Relaxed structures from a DFT study of Mn on W's site beside an adatom of H in free-standing monolayer 2H-WSe2

They can include metastable forms and reference structures, such as a clean host or a free molecule. Learned potentials proposed many of the starting structures, and made any amorphous part.

A slab (HMnSe72W35, net moment 6 μB), relaxed in HSE06:
109
Lattice="19.7233 0 0 -9.8616 17.0809 0 0 0 19" pbc="T T F"
Se 3.341 1.929 7.174
Se 6.607 1.902 7.22
Se 9.875 1.898 7.242
Se -0.005 2.029 7.166
Se -1.659 4.807 7.199
Se 1.662 4.8 7.198
Se 4.951 4.77 7.22
Se 8.232 4.753 7.234
Se -3.296 7.599 7.244
Se 0 7.612 7.233
Se 3.292 7.612 7.227
Se 6.581 7.603 7.242
Se 13.146 7.589 7.246
Se -4.928 10.427 7.244
Se -1.643 10.438 7.237
Se 1.64 10.444 7.245
Se -6.528 13.24 7.199
Se -3.269 13.274 7.233
Se 0.003 13.279 7.245
Se -8.106 16.061 7.166
Se -4.873 16.12 7.199
Se -1.623 16.125 7.228
Se 13.149 1.885 7.268
Se 16.437 1.853 7.311
Se 11.511 4.742 7.251
Se 14.788 4.734 7.255
Se 9.862 7.597 7.251
Se 4.92 10.435 7.259
Se 8.207 10.445 7.268
Se 11.494 10.44 7.255
Se 3.277 13.279 7.281
Se 6.527 13.265 7.275
Se 9.824 13.308 7.311
Se 1.635 16.124 7.259
Se 4.89 16.1 7.275
Se 8.254 16.152 7.577
Mn 0.446 0.257 8.732
W 3.378 0.039 8.84
W 1.723 2.904 8.839
W 9.853 0 8.907
W 11.504 2.845 8.916
W 14.781 2.848 8.931
W 4.953 2.859 8.867
W 8.231 2.854 8.894
W -1.654 2.964 8.882
W -3.285 5.703 8.906
W -0.003 5.707 8.882
W 3.295 5.718 8.882
W 6.587 5.701 8.894
W 9.865 5.695 8.906
W 13.15 5.698 8.912
W -1.646 8.547 8.901
W 1.647 8.545 8.899
W 4.926 8.532 8.907
W 8.216 8.54 8.916
W 11.51 8.539 8.912
W 14.788 8.538 8.908
W -6.565 11.384 8.906
W -3.282 11.381 8.901
W -0.008 11.382 8.908
W 3.271 11.371 8.925
W 6.546 11.367 8.941
W 9.857 11.376 8.931
W -8.121 14.166 8.882
W -4.921 14.224 8.882
W -1.638 14.234 8.899
W 1.621 14.227 8.925
W -3.262 17.075 8.882
W 3.256 17.066 8.94
W 8.091 14.111 9.012
W 4.902 14.217 8.967
W 6.405 17.032 9.012
Se 0.007 1.909 10.454
Se 3.317 1.915 10.521
Se 6.582 1.902 10.54
Se 4.938 4.748 10.54
Se 1.658 4.755 10.537
Se -8.204 16.133 10.454
Se -4.914 16.138 10.537
Se 9.853 1.901 10.569
Se 13.133 1.903 10.591
Se 16.457 1.932 10.574
Se 8.219 4.745 10.562
Se 11.504 4.748 10.572
Se -1.631 4.793 10.582
Se 14.792 4.757 10.577
Se -3.287 7.599 10.567
Se 0.003 7.593 10.554
Se 3.283 7.586 10.564
Se 6.573 7.582 10.569
Se 9.864 7.588 10.572
Se 13.15 7.592 10.576
Se -4.924 10.434 10.567
Se -1.649 10.435 10.57
Se 1.624 10.424 10.576
Se 4.903 10.401 10.588
Se 8.215 10.421 10.591
Se 11.516 10.431 10.577
Se -6.526 13.271 10.582
Se -3.284 13.286 10.554
Se -0.021 13.275 10.576
Se 3.239 13.257 10.599
Se 9.902 13.286 10.575
Se -1.65 16.13 10.564
Se 1.598 16.126 10.588
Se 6.483 13.194 10.67
Se 4.806 16.098 10.67
Se 8.105 16.066 10.683
H 7.296 15.599 11.834

A slab (HMnSe72W35, charge +2), relaxed in HSE06:
109
Lattice="19.7233 0 0 -9.8616 17.0809 0 0 0 19" pbc="T T F"
Se -0.005 1.91 7.193
Se 3.308 1.909 7.187
Se 6.595 1.897 7.218
Se 9.873 1.901 7.242
Se -1.651 4.739 7.242
Se 1.647 4.76 7.217
Se 4.941 4.761 7.218
Se 8.233 4.752 7.232
Se -0.003 7.599 7.232
Se 3.295 7.607 7.225
Se 6.584 7.599 7.242
Se -1.64 10.439 7.237
Se 1.65 10.443 7.245
Se -6.582 13.28 7.242
Se -3.282 13.277 7.232
Se 0.008 13.287 7.245
Se -8.21 16.121 7.193
Se -4.915 16.126 7.217
Se -1.626 16.129 7.225
Se 16.433 1.849 7.309
Se 13.164 1.896 7.272
Se 11.513 4.742 7.253
Se 14.79 4.733 7.261
Se -3.29 7.584 7.251
Se 9.864 7.598 7.253
Se 13.151 7.591 7.251
Se -4.938 10.438 7.251
Se 11.495 10.441 7.261
Se 4.939 10.451 7.258
Se 8.225 10.45 7.271
Se 3.31 13.297 7.276
Se 6.589 13.308 7.307
Se 9.818 13.306 7.309
Se 1.66 16.131 7.258
Se 4.959 16.131 7.307
Se 8.334 16.197 7.513
Mn 0.271 0.155 8.732
W 3.27 0.006 8.847
W 1.641 2.827 8.847
W 9.861 0.002 8.905
W 13.146 0.002 8.94
W -1.638 2.849 8.919
W 4.938 2.85 8.87
W 11.506 2.844 8.919
W 8.22 2.855 8.894
W 14.799 2.851 8.944
W 0 5.697 8.891
W 3.293 5.706 8.882
W 6.583 5.689 8.894
W 9.866 5.695 8.91
W 13.15 5.698 8.92
W 16.437 5.681 8.916
W -4.93 8.54 8.914
W -1.642 8.544 8.904
W 1.647 8.533 8.898
W 4.933 8.537 8.905
W 8.217 8.541 8.919
W 11.51 8.538 8.92
W -3.282 11.385 8.904
W 0.001 11.387 8.906
W 3.285 11.386 8.921
W 6.576 11.382 8.94
W 9.869 11.389 8.944
W 13.139 11.392 8.916
W -8.212 14.236 8.919
W -4.927 14.231 8.891
W -1.647 14.24 8.898
W 1.642 14.232 8.921
W -3.272 17.078 8.882
W 4.937 14.237 8.97
W 8.19 14.199 9.038
W 6.531 17.073 9.038
Se 0.014 1.797 10.46
Se 3.291 1.899 10.52
Se 6.572 1.897 10.545
Se 1.649 4.72 10.53
Se 4.929 4.742 10.545
Se -4.948 16.148 10.53
Se -8.298 16.194 10.46
Se 9.849 1.901 10.57
Se 13.138 1.909 10.598
Se 16.448 1.931 10.629
Se 8.218 4.743 10.566
Se 11.502 4.746 10.579
Se -1.623 4.754 10.574
Se 14.792 4.76 10.593
Se -3.28 7.591 10.572
Se 0.004 7.588 10.562
Se 3.287 7.584 10.564
Se 6.571 7.577 10.569
Se 9.862 7.587 10.579
Se 13.155 7.594 10.584
Se -4.927 10.443 10.572
Se -1.641 10.439 10.571
Se 1.637 10.425 10.571
Se 4.919 10.417 10.584
Se 8.223 10.422 10.598
Se 11.519 10.428 10.593
Se 6.535 13.224 10.649
Se -6.555 13.296 10.574
Se -3.287 13.288 10.562
Se -0.014 13.284 10.571
Se 3.266 13.272 10.599
Se 9.897 13.277 10.629
Se -1.65 16.134 10.564
Se 1.62 16.13 10.584
Se 4.86 16.126 10.649
Se 8.119 16.073 10.841
H 7.143 15.51 11.813

A slab (HMnSe72W35, charge -1, net moment 3 μB), relaxed in r2SCAN+rVV10:
109
Lattice="19.7951 0 0 -9.8975 17.143 0 0 0 19" pbc="T T F"
Se 3.3 1.904 7.219
Se 6.609 1.9 7.231
Se -0.011 1.982 7.204
Se -1.663 4.777 7.245
Se 1.653 4.814 7.207
Se 4.951 4.772 7.231
Se 8.252 4.763 7.249
Se -0.005 7.634 7.249
Se 3.302 7.638 7.245
Se -6.591 13.312 7.245
Se -3.288 13.32 7.249
Se -8.186 16.141 7.204
Se -4.901 16.166 7.206
Se -1.631 16.182 7.245
Se 9.905 1.901 7.254
Se 13.196 1.897 7.283
Se 16.466 1.881 7.292
Se 11.549 4.759 7.263
Se 14.842 4.757 7.274
Se -3.304 7.621 7.259
Se 6.6 7.625 7.254
Se 9.897 7.62 7.263
Se 13.195 7.617 7.265
Se -4.949 10.47 7.258
Se -1.647 10.477 7.254
Se 1.655 10.486 7.256
Se 4.952 10.487 7.267
Se 8.241 10.477 7.283
Se 11.542 10.473 7.274
Se 0.012 13.331 7.256
Se 3.318 13.343 7.289
Se 9.862 13.318 7.292
Se 6.612 13.352 7.304
Se 1.662 16.186 7.267
Se 4.973 16.191 7.303
Se 8.378 16.265 7.55
Mn 0.364 0.21 8.758
W 1.647 2.927 8.863
W 4.951 2.857 8.882
W 8.246 2.853 8.907
W 11.538 2.857 8.931
W 18.077 2.892 8.92
W -3.294 5.725 8.928
W 0.007 5.723 8.904
W 3.297 5.725 8.897
W 6.594 5.713 8.908
W 9.896 5.712 8.922
W 13.192 5.716 8.931
W -4.947 8.572 8.927
W -1.653 8.576 8.919
W 1.649 8.579 8.914
W 4.948 8.572 8.92
W 8.244 8.562 8.931
W 11.547 8.565 8.931
W -6.586 11.426 8.928
W -3.296 11.422 8.919
W 0.002 11.429 8.921
W 3.297 11.423 8.935
W 6.583 11.426 8.95
W 11.544 14.208 8.92
W -4.937 14.286 8.904
W -1.642 14.28 8.914
W 1.645 14.285 8.934
W -6.538 17.104 8.863
W -3.29 17.134 8.897
W 0.001 17.14 8.92
W 3.29 17.129 8.95
W 16.416 0.038 9.025
W 14.837 2.861 8.951
W 9.897 11.418 8.951
W 8.242 14.196 9.025
W 4.955 14.288 8.974
Se 0.009 1.88 10.484
Se 3.284 1.895 10.513
Se -8.264 16.209 10.484
Se 6.585 1.902 10.558
Se 9.882 1.903 10.584
Se 13.175 1.908 10.605
Se 16.481 1.955 10.64
Se -1.636 4.778 10.589
Se 1.653 4.772 10.57
Se 4.941 4.751 10.558
Se 8.238 4.755 10.575
Se 11.539 4.762 10.592
Se 14.842 4.78 10.598
Se -3.295 7.625 10.592
Se 0.002 7.621 10.575
Se 3.295 7.615 10.575
Se 6.59 7.605 10.584
Se 9.895 7.61 10.592
Se 13.198 7.619 10.594
Se -4.941 10.476 10.592
Se -1.648 10.476 10.585
Se 1.643 10.471 10.59
Se 4.935 10.457 10.601
Se 8.241 10.454 10.606
Se 11.561 10.462 10.598
Se -6.577 13.336 10.589
Se -3.296 13.332 10.575
Se -0.008 13.329 10.59
Se 3.282 13.323 10.607
Se 9.935 13.294 10.641
Se -4.937 16.187 10.57
Se -1.655 16.188 10.575
Se 1.627 16.187 10.601
Se 6.566 13.284 10.657
Se 4.89 16.186 10.657
Se 8.21 16.167 10.721
H 7.318 15.653 11.796

A slab (HMnSe72W35, charge -1, net moment 3 μB), relaxed in r2SCAN+rVV10:
109
Lattice="19.7951 0 0 -9.8975 17.143 0 0 0 19" pbc="T T F"
Se 3.303 1.906 7.683
Se 6.611 1.902 7.689
Se 9.908 1.902 7.71
Se 13.201 1.895 7.745
Se -0.004 1.968 7.687
Se -1.661 4.768 7.709
Se 1.654 4.809 7.669
Se 4.954 4.773 7.689
Se 8.255 4.765 7.705
Se 11.552 4.759 7.72
Se 14.845 4.752 7.734
Se -3.304 7.618 7.715
Se -0.005 7.63 7.706
Se 3.302 7.637 7.701
Se 6.602 7.628 7.71
Se 9.898 7.623 7.72
Se 13.195 7.618 7.722
Se -4.952 10.471 7.715
Se -1.648 10.476 7.709
Se 1.653 10.486 7.712
Se 4.951 10.488 7.724
Se 8.242 10.484 7.745
Se 11.539 10.479 7.734
Se -6.598 13.319 7.709
Se -3.292 13.322 7.706
Se 0.011 13.331 7.712
Se -8.196 16.154 7.688
Se -4.905 16.169 7.669
Se -1.631 16.183 7.701
Se 1.662 16.185 7.724
Se 16.474 1.87 7.766
Se 3.319 13.344 7.753
Se 9.857 13.331 7.766
Se 6.61 13.355 7.772
Se 4.974 16.188 7.772
Se 8.373 16.262 8.033
Mn 0.346 0.199 9.25
W 1.658 2.928 9.332
W 4.955 2.86 9.343
W -6.532 17.114 9.332
W 8.249 2.855 9.364
W 11.54 2.857 9.388
W 14.842 2.859 9.415
W 18.084 2.891 9.393
W -3.294 5.723 9.387
W 0.007 5.722 9.365
W 3.299 5.727 9.355
W 6.598 5.715 9.364
W 9.898 5.714 9.378
W 13.194 5.716 9.388
W -4.947 8.572 9.383
W -1.653 8.575 9.375
W 1.649 8.578 9.37
W 4.948 8.572 9.376
W 8.245 8.564 9.388
W 11.548 8.567 9.388
W -6.588 11.428 9.387
W -3.297 11.423 9.375
W 0 11.428 9.377
W 3.294 11.42 9.393
W 6.578 11.425 9.412
W 9.897 11.422 9.415
W 11.546 14.214 9.393
W -4.938 14.287 9.365
W -1.643 14.28 9.37
W 1.64 14.284 9.393
W 4.952 14.287 9.443
W -3.288 17.135 9.355
W 0.001 17.14 9.376
W 3.286 17.126 9.412
W 16.412 0.027 9.504
W 8.231 14.198 9.504
Se 0.017 1.915 10.971
Se 3.296 1.902 10.982
Se 6.592 1.904 11.017
Se 9.884 1.903 11.04
Se 1.658 4.779 11.032
Se 4.945 4.756 11.017
Se 8.241 4.757 11.031
Se 11.541 4.763 11.049
Se -3.295 7.625 11.048
Se 0.001 7.622 11.032
Se 3.296 7.616 11.031
Se 6.591 7.607 11.04
Se 9.896 7.611 11.049
Se -4.941 10.475 11.048
Se -1.65 10.475 11.041
Se 1.639 10.469 11.047
Se -3.295 13.332 11.032
Se -0.011 13.327 11.047
Se -8.23 16.199 10.971
Se -4.928 16.188 11.032
Se -1.653 16.188 11.031
Se 13.175 1.908 11.065
Se 16.481 1.951 11.109
Se -1.637 4.784 11.053
Se 14.843 4.78 11.059
Se 13.199 7.62 11.05
Se 4.931 10.453 11.06
Se 8.241 10.454 11.065
Se 11.562 10.463 11.059
Se -6.572 13.333 11.053
Se 3.274 13.318 11.067
Se 6.55 13.266 11.134
Se 9.931 13.296 11.109
Se 1.621 16.185 11.06
Se 4.867 16.181 11.134
H 9.285 16.79 11.139
Se 7.999 16.046 11.331

A slab (HMnSe72W35, charge -1, net moment 5 μB), relaxed in r2SCAN+rVV10:
109
Lattice="19.7951 0 0 -9.8975 17.143 0 0 0 19" pbc="T T F"
Se 3.332 1.917 7.197
Se 6.62 1.905 7.231
Se -0.002 1.994 7.211
Se -1.661 4.835 7.188
Se 1.66 4.815 7.206
Se 4.959 4.779 7.229
Se 8.259 4.764 7.244
Se 0 7.644 7.241
Se 3.303 7.639 7.236
Se -1.653 10.48 7.247
Se -6.592 13.311 7.242
Se -3.293 13.324 7.246
Se -8.165 16.126 7.169
Se -4.907 16.175 7.212
Se -1.637 16.182 7.24
Se 16.519 1.847 7.332
Se 9.911 1.901 7.25
Se 13.207 1.888 7.276
Se 14.85 4.745 7.263
Se 11.556 4.754 7.262
Se -3.309 7.63 7.255
Se 6.603 7.626 7.251
Se 9.899 7.619 7.258
Se 13.196 7.614 7.258
Se -4.953 10.473 7.254
Se 1.645 10.485 7.251
Se 4.942 10.478 7.261
Se 8.239 10.478 7.28
Se 11.539 10.473 7.27
Se 0.001 13.329 7.252
Se 3.298 13.327 7.286
Se 6.586 13.334 7.3
Se 9.859 13.327 7.294
Se 1.644 16.182 7.269
Se 4.911 16.153 7.264
Se 8.321 16.246 7.583
Mn 0.438 0.185 8.761
W 3.365 0.008 8.861
W 11.549 2.847 8.926
W 1.703 2.918 8.855
W 4.96 2.863 8.881
W 8.257 2.857 8.905
W 14.845 2.854 8.941
W -1.639 3.012 8.892
W -3.289 5.722 8.916
W -0.008 5.732 8.893
W 3.3 5.735 8.893
W 6.603 5.715 8.904
W 9.9 5.711 8.918
W 13.205 5.712 8.924
W -1.652 8.582 8.912
W 1.652 8.58 8.909
W 4.944 8.568 8.916
W 8.247 8.562 8.926
W 11.55 8.561 8.926
W 14.841 8.576 8.921
W -6.589 11.426 8.925
W -3.3 11.423 8.916
W -0.008 11.427 8.918
W 3.287 11.411 8.932
W 6.568 11.413 8.947
W 9.895 11.419 8.946
W 11.554 14.218 8.915
W -4.943 14.285 8.901
W -1.648 14.282 8.912
W 1.631 14.275 8.934
W -3.286 17.136 8.896
W -0.01 17.141 8.919
W 3.281 17.122 8.949
W 8.211 14.168 9.025
W 4.925 14.278 8.974
W 6.432 17.054 9.013
Se -0.001 1.889 10.45
Se 3.31 1.91 10.531
Se -8.245 16.203 10.504
Se 6.597 1.906 10.556
Se 9.89 1.904 10.583
Se 13.192 1.905 10.602
Se 16.54 1.914 10.57
Se -1.635 4.821 10.613
Se 1.655 4.774 10.555
Se 4.947 4.76 10.555
Se 8.246 4.757 10.573
Se 11.549 4.759 10.583
Se 14.855 4.766 10.591
Se -3.299 7.628 10.579
Se 0.004 7.626 10.567
Se 3.294 7.615 10.575
Se 6.593 7.606 10.58
Se 9.899 7.609 10.588
Se 13.201 7.614 10.589
Se 4.926 10.446 10.601
Se -4.945 10.476 10.589
Se -1.655 10.476 10.584
Se 1.632 10.466 10.588
Se 8.24 10.454 10.6
Se 11.558 10.461 10.594
Se -6.579 13.334 10.587
Se -3.302 13.334 10.573
Se -0.019 13.325 10.59
Se 3.262 13.304 10.608
Se 9.933 13.298 10.633
Se -4.942 16.196 10.561
Se -1.661 16.188 10.577
Se 1.61 16.183 10.597
Se 6.54 13.261 10.659
Se 8.172 16.13 10.695
Se 4.833 16.15 10.693
H 7.349 15.633 11.831

A slab (HMnSe72W35, charge -1, net moment 5 μB), relaxed in r2SCAN+rVV10:
109
Lattice="19.7951 0 0 -9.8975 17.143 0 0 0 19" pbc="T T F"
Se -8.17 16.131 7.65
Se 3.334 1.917 7.665
Se 6.623 1.906 7.694
Se 9.915 1.902 7.715
Se 13.213 1.888 7.747
Se -0.001 1.987 7.69
Se 14.854 4.74 7.735
Se -1.661 4.831 7.656
Se 1.661 4.814 7.67
Se 4.963 4.78 7.692
Se 8.263 4.766 7.708
Se 11.56 4.755 7.729
Se -3.31 7.629 7.721
Se -0.001 7.643 7.704
Se 3.304 7.64 7.698
Se 6.606 7.629 7.714
Se 9.902 7.622 7.725
Se 13.197 7.614 7.726
Se -4.956 10.475 7.721
Se -1.655 10.481 7.711
Se 1.645 10.486 7.714
Se 4.944 10.481 7.727
Se 11.537 10.479 7.742
Se -6.598 13.315 7.715
Se -3.298 13.325 7.713
Se -0.001 13.33 7.716
Se -4.91 16.177 7.681
Se -1.637 16.183 7.704
Se 1.646 16.181 7.735
Se 4.917 16.15 7.746
Se 16.523 1.833 7.813
Se 8.241 10.484 7.751
Se 3.299 13.328 7.757
Se 6.588 13.342 7.781
Se 9.85 13.338 7.781
Se 8.317 16.243 8.073
Mn 0.431 0.181 9.246
W 3.366 0.013 9.333
W 1.71 2.922 9.324
W 4.964 2.865 9.345
W 9.887 -0.002 9.383
W 11.552 2.848 9.394
W 14.851 2.849 9.416
W 8.26 2.859 9.369
W -1.64 3.013 9.365
W -3.287 5.722 9.385
W -0.007 5.732 9.358
W 3.302 5.737 9.354
W 6.606 5.717 9.367
W 9.903 5.713 9.383
W 13.207 5.711 9.393
W -4.953 8.576 9.388
W -1.652 8.582 9.376
W 1.652 8.58 9.371
W 4.945 8.568 9.379
W 8.248 8.564 9.393
W 11.551 8.563 9.394
W -6.59 11.427 9.395
W -3.301 11.424 9.381
W -0.01 11.427 9.382
W 3.284 11.41 9.398
W 6.566 11.412 9.418
W 9.896 11.423 9.422
W 11.555 14.224 9.396
W -4.944 14.287 9.371
W -1.65 14.283 9.377
W 1.628 14.275 9.4
W -3.284 17.138 9.361
W 3.278 17.122 9.42
W 8.205 14.175 9.519
W 4.921 14.275 9.452
W 6.436 17.046 9.504
Se 0.012 1.921 10.933
Se 3.319 1.917 11
Se 6.601 1.909 11.02
Se 9.891 1.904 11.048
Se 16.55 1.907 11.05
Se 1.661 4.781 11.02
Se 4.95 4.763 11.017
Se 8.247 4.759 11.037
Se -3.298 7.63 11.045
Se 0.005 7.627 11.03
Se 3.295 7.616 11.037
Se 6.593 7.607 11.044
Se -1.655 10.476 11.048
Se -3.301 13.334 11.039
Se -8.225 16.199 10.99
Se -4.936 16.198 11.029
Se -1.66 16.188 11.041
Se 13.192 1.905 11.073
Se -1.633 4.826 11.083
Se 11.55 4.76 11.051
Se 14.858 4.766 11.061
Se 9.899 7.61 11.054
Se 13.202 7.614 11.057
Se 4.922 10.442 11.067
Se -4.943 10.476 11.056
Se 1.629 10.464 11.052
Se 8.239 10.453 11.071
Se 11.56 10.461 11.065
Se 6.523 13.243 11.145
Se -6.575 13.333 11.06
Se -0.023 13.324 11.055
Se 3.252 13.299 11.077
Se 9.932 13.299 11.113
Se 1.604 16.182 11.064
H 9.192 16.814 11.106
Se 4.81 16.147 11.172
Se 7.961 15.999 11.35

A slab (HMnSe72W35, charge -1, net moment 3 μB), relaxed in HSE06:
109
Lattice="19.7233 0 0 -9.8616 17.0809 0 0 0 19" pbc="T T F"
Se 3.283 1.895 7.236
Se 6.585 1.894 7.241
Se -0.015 1.994 7.217
Se 1.647 4.809 7.214
Se 4.933 4.755 7.241
Se -8.142 16.07 7.217
Se -4.873 16.102 7.214
Se 9.868 1.896 7.263
Se 13.146 1.893 7.291
Se 16.401 1.882 7.298
Se 8.222 4.747 7.259
Se 11.507 4.744 7.272
Se 14.787 4.745 7.284
Se -1.659 4.768 7.256
Se -3.291 7.597 7.269
Se -0.004 7.611 7.259
Se 3.291 7.614 7.256
Se 6.576 7.598 7.263
Se 9.862 7.593 7.273
Se 13.149 7.591 7.276
Se -4.928 10.431 7.269
Se -1.638 10.441 7.265
Se 4.935 10.45 7.275
Se 8.213 10.437 7.292
Se 11.504 10.433 7.284
Se 1.65 10.451 7.265
Se -6.562 13.26 7.256
Se -3.272 13.271 7.259
Se 0.014 13.284 7.265
Se 3.307 13.296 7.296
Se 6.589 13.301 7.308
Se 9.831 13.262 7.299
Se -1.622 16.124 7.256
Se 1.656 16.129 7.275
Se 4.952 16.136 7.308
Se 8.323 16.192 7.519
Mn 0.354 0.204 8.777
W 9.865 -0.001 8.926
W 4.934 2.848 8.888
W 8.216 2.843 8.914
W 11.494 2.849 8.936
W 1.638 2.937 8.871
W 18.005 2.89 8.926
W -3.284 5.71 8.935
W 0.008 5.709 8.912
W 3.286 5.708 8.904
W 6.57 5.693 8.914
W 9.86 5.692 8.928
W 13.143 5.697 8.937
W -4.928 8.542 8.935
W -1.646 8.548 8.927
W 4.931 8.543 8.926
W 8.214 8.53 8.936
W 11.506 8.533 8.938
W 1.644 8.551 8.921
W -6.558 11.381 8.936
W -3.282 11.381 8.927
W 0.004 11.389 8.928
W 3.287 11.384 8.94
W 11.505 14.147 8.926
W -4.913 14.233 8.912
W -1.633 14.228 8.921
W 1.641 14.235 8.94
W -6.499 17.03 8.871
W -3.275 17.072 8.904
W 16.355 0.045 9.019
W 14.78 2.855 8.955
W 6.56 11.383 8.954
W 9.863 11.372 8.956
W 8.217 14.141 9.02
W 4.939 14.238 8.974
W 3.277 17.069 8.954
Se 0.009 1.893 10.496
Se 3.267 1.886 10.51
Se -8.217 16.142 10.496
Se 6.561 1.896 10.562
Se 9.847 1.897 10.587
Se 13.126 1.903 10.606
Se 16.416 1.951 10.639
Se 4.923 4.734 10.562
Se 8.208 4.738 10.577
Se 11.497 4.746 10.595
Se -1.632 4.767 10.593
Se 1.648 4.768 10.578
Se 14.788 4.766 10.601
Se -3.283 7.601 10.597
Se 0.002 7.598 10.58
Se 3.285 7.591 10.578
Se 6.566 7.578 10.587
Se 9.859 7.583 10.595
Se 13.151 7.592 10.598
Se -4.92 10.437 10.597
Se -1.639 10.441 10.59
Se 1.64 10.436 10.593
Se 4.919 10.422 10.603
Se 8.211 10.416 10.607
Se 11.521 10.423 10.602
Se 9.898 13.241 10.639
Se -6.549 13.283 10.593
Se -3.28 13.283 10.58
Se -0.004 13.282 10.593
Se 3.275 13.278 10.606
Se -4.908 16.124 10.578
Se -1.644 16.13 10.578
Se 1.624 16.129 10.603
Se 6.546 13.238 10.653
Se 4.877 16.13 10.653
Se 8.182 16.111 10.697
H 7.305 15.605 11.786

A slab (HMnSe72W35, charge -1, net moment 3 μB), relaxed in HSE06:
109
Lattice="19.7233 0 0 -9.8616 17.0809 0 0 0 19" pbc="T T F"
Se 3.285 1.897 7.699
Se 6.586 1.895 7.699
Se 9.871 1.896 7.719
Se -0.01 1.978 7.699
Se 8.224 4.748 7.714
Se 11.509 4.743 7.729
Se 14.79 4.74 7.744
Se -1.657 4.758 7.72
Se 1.647 4.803 7.676
Se 4.934 4.756 7.699
Se -3.292 7.594 7.726
Se -0.005 7.607 7.717
Se 3.291 7.613 7.711
Se 6.578 7.6 7.719
Se 9.863 7.595 7.729
Se 13.148 7.591 7.732
Se -4.931 10.433 7.726
Se -1.64 10.44 7.721
Se 11.5 10.438 7.744
Se 1.649 10.45 7.722
Se 4.934 10.451 7.733
Se -6.57 13.266 7.72
Se -3.276 13.273 7.717
Se 0.013 13.283 7.722
Se -8.154 16.083 7.699
Se -4.878 16.105 7.676
Se -1.623 16.124 7.711
Se 1.656 16.128 7.733
Se 13.151 1.891 7.753
Se 16.409 1.87 7.775
Se 8.213 10.443 7.753
Se 3.31 13.298 7.762
Se 6.588 13.306 7.78
Se 9.824 13.275 7.775
Se 4.956 16.133 7.78
Se 8.321 16.191 8.007
Mn 0.336 0.194 9.268
W 1.648 2.935 9.339
W 4.937 2.85 9.348
W -6.496 17.04 9.339
W 9.864 -0.001 9.382
W 8.218 2.844 9.37
W 11.496 2.849 9.394
W 14.783 2.854 9.421
W 18.01 2.888 9.4
W -3.284 5.708 9.395
W 0.008 5.707 9.373
W 3.288 5.709 9.362
W 6.573 5.695 9.37
W 9.861 5.693 9.384
W 13.145 5.697 9.395
W -4.928 8.542 9.391
W -1.647 8.547 9.383
W 4.931 8.543 9.382
W 8.215 8.531 9.394
W 11.506 8.535 9.395
W 1.644 8.55 9.377
W -6.56 11.383 9.395
W -3.283 11.381 9.383
W 0.002 11.388 9.385
W 3.284 11.381 9.399
W 6.556 11.382 9.416
W 9.863 11.375 9.421
W -4.915 14.234 9.373
W -1.635 14.229 9.377
W 1.637 14.234 9.399
W 4.938 14.238 9.447
W 11.506 14.153 9.4
W -3.273 17.073 9.362
W 3.273 17.067 9.416
W 16.354 0.035 9.504
W 8.208 14.145 9.504
Se 0.016 1.926 10.982
Se 3.278 1.893 10.978
Se 6.567 1.897 11.019
Se 9.847 1.898 11.043
Se 4.927 4.738 11.019
Se 8.21 4.74 11.033
Se 1.653 4.773 11.039
Se 0.002 7.599 11.037
Se 3.286 7.592 11.034
Se 6.567 7.579 11.043
Se -1.641 10.44 11.046
Se -3.28 13.283 11.037
Se -8.185 16.131 10.982
Se -4.902 16.126 11.039
Se -1.644 16.13 11.034
Se 13.124 1.903 11.067
Se 16.414 1.95 11.111
Se 11.497 4.747 11.052
Se -1.633 4.772 11.058
Se 14.787 4.767 11.062
Se -3.283 7.601 11.054
Se 9.86 7.583 11.052
Se 13.151 7.593 11.054
Se -4.92 10.437 11.053
Se 1.636 10.434 11.051
Se 4.915 10.417 11.062
Se 8.21 10.414 11.067
Se 11.522 10.423 11.062
Se 6.531 13.218 11.131
Se 9.896 13.24 11.11
Se -6.545 13.28 11.058
Se -0.007 13.28 11.051
Se 3.267 13.273 11.069
Se 1.618 16.128 11.062
Se 4.852 16.128 11.131
H 9.256 16.729 11.216
Se 7.966 15.986 11.324
